Relaxed structures: P-3m1 Ti2O(0001) on Fm-3m Cu(100)

5 cells of Ti2O(0001) on 6 of Cu(100), with [1-100] along [011]; the film is strained by +2.7% and −1.1% in the plane and −0.5% along its normal. The learned potential PET-MAD placed the film on the substrate, for up to three pairs of terminations. DFT then relaxed up to 6 Å on each side of the interface, with the rest of the substrate held and the rest of the film rigid, and the same atoms of each slab alone.

The interface (42 Cu, 15 O and 30 Ti atoms), relaxed in r2SCAN+rVV10:
87
Lattice="-5.0479 0 0 -2.5239 -7.5718 0 0 0 38.4" pbc="T T F"
Cu -5.048 -5.049 6.504
Cu -2.524 -5.049 6.504
Cu -5.048 -2.525 6.504
Cu -2.524 -2.525 6.504
Cu -5.048 -0.001 6.504
Cu -2.524 -0.001 6.504
Cu -6.311 -6.311 8.222
Cu -3.787 -6.311 8.222
Cu -3.787 -3.787 8.222
Cu -1.263 -3.787 8.222
Cu -3.787 -1.263 8.222
Cu -1.263 -1.263 8.222
Cu -5.047 -7.571 10
Cu -2.523 -7.571 10
Cu -5.047 -5.047 10
Cu -2.523 -5.047 10
Cu -5.047 -2.523 10
Cu -2.523 -2.523 10
Cu -6.31 -6.31 11.754
Cu -3.786 -6.31 11.754
Cu -3.786 -3.786 11.754
Cu -1.262 -3.786 11.754
Cu -3.786 -1.262 11.754
Cu -1.262 -1.262 11.754
Cu -7.565 -7.571 13.528
Cu -5.052 -7.568 13.532
Cu -5.046 -5.049 13.529
Cu -2.524 -5.045 13.53
Cu -5.041 -2.528 13.528
Cu -2.531 -2.522 13.533
Cu -6.309 -6.301 15.316
Cu -3.779 -6.305 15.294
Cu -6.308 -3.789 15.288
Cu -3.789 -3.792 15.319
Cu -3.792 -1.259 15.323
Cu -1.254 -1.261 15.267
Cu -2.544 -7.561 17.099
Cu -5.043 -5.064 17.115
Cu -2.513 -5.026 17.105
Cu -5.083 -2.523 17.099
Cu -2.497 -2.509 17.071
Cu -2.49 -0.018 17.075
Ti -6.253 -7.149 19.245
Ti -3.726 -5.886 19.226
Ti -6.276 -4.145 19.223
Ti -3.727 -2.847 19.25
Ti -1.262 -1.227 19.191
Ti -2.009 -5.743 21.446
Ti -4.534 -4.282 21.432
Ti -4.532 -1.223 21.384
Ti -4.529 -7.294 21.459
Ti -2.004 -2.73 21.46
O -2.84 -7.291 22.73
O -5.376 -5.771 22.74
O -2.855 -4.251 22.739
O -5.361 -2.734 22.728
O -2.864 -1.225 22.73
Ti -6.211 -7.286 24.018
Ti -3.688 -5.771 24.021
Ti -6.212 -4.254 24.02
Ti -3.688 -2.74 24.017
Ti -1.163 -1.227 24.018
Ti -4.468 -7.284 26.24
Ti -1.944 -5.77 26.24
Ti -4.468 -4.255 26.24
Ti -1.944 -2.741 26.24
Ti -4.468 -1.227 26.24
O -2.797 -7.284 27.527
O -5.321 -5.77 27.527
O -2.797 -4.256 27.527
O -5.321 -2.741 27.527
O -2.797 -1.227 27.527
Ti -6.157 -7.289 28.777
Ti -3.633 -5.774 28.777
Ti -6.157 -4.26 28.777
Ti -3.633 -2.745 28.777
Ti -1.109 -1.231 28.777
Ti -4.434 -7.286 31.123
Ti -6.958 -5.771 31.123
Ti -4.434 -4.257 31.123
Ti -1.91 -2.743 31.123
Ti -4.434 -1.228 31.123
O -2.72 -7.287 31.998
O -5.244 -5.773 31.998
O -2.72 -4.258 31.998
O -5.244 -2.744 31.998
O -2.72 -1.23 31.998

The strained slab of P-3m1 Ti2O(0001) alone (15 O and 30 Ti atoms), relaxed in r2SCAN+rVV10:
45
Lattice="-5.0479 0 0 -2.5239 -7.5718 0 0 0 25.92" pbc="T T F"
Ti -6.267 -7.279 6.576
Ti -3.742 -5.765 6.577
Ti -6.268 -4.249 6.577
Ti -3.741 -2.734 6.575
Ti -1.222 -1.222 6.576
Ti -4.518 -7.278 8.767
Ti -1.994 -5.764 8.767
Ti -4.518 -4.249 8.766
Ti -1.994 -2.735 8.768
Ti -4.518 -1.221 8.766
O -2.839 -7.279 10.068
O -5.363 -5.764 10.068
O -2.84 -4.25 10.068
O -5.363 -2.735 10.068
O -2.839 -1.221 10.068
Ti -6.2 -7.277 11.351
Ti -3.676 -5.762 11.351
Ti -6.2 -4.248 11.351
Ti -3.676 -2.734 11.351
Ti -1.152 -1.219 11.351
Ti -4.454 -7.278 13.572
Ti -1.93 -5.764 13.572
Ti -4.454 -4.249 13.572
Ti -1.93 -2.735 13.572
Ti -4.454 -1.221 13.572
O -2.783 -7.278 14.859
O -5.307 -5.764 14.859
O -2.783 -4.25 14.859
O -5.307 -2.735 14.859
O -2.783 -1.221 14.859
Ti -6.143 -7.282 16.109
Ti -3.619 -5.768 16.109
Ti -6.143 -4.254 16.109
Ti -3.619 -2.739 16.109
Ti -1.095 -1.225 16.109
Ti -4.42 -7.28 18.455
Ti -6.944 -5.765 18.455
Ti -4.42 -4.251 18.455
Ti -1.896 -2.736 18.455
Ti -4.42 -1.222 18.455
O -2.706 -7.281 19.33
O -5.23 -5.767 19.33
O -2.706 -4.252 19.33
O -5.23 -2.738 19.33
O -2.706 -1.224 19.33
